Relaxed crystal structures

SrAu2Al2 (I4/mmm), relaxed in r2SCAN:
{"group": "I4/mmm", "cell": {"a": 4.353, "c": 11.328}, "sites": [["Sr", "2a", 0, 0, 0], ["Al", "4d", 0, 0.5, 0.25], ["Au", "4e", 0, 0, 0.3729]]}
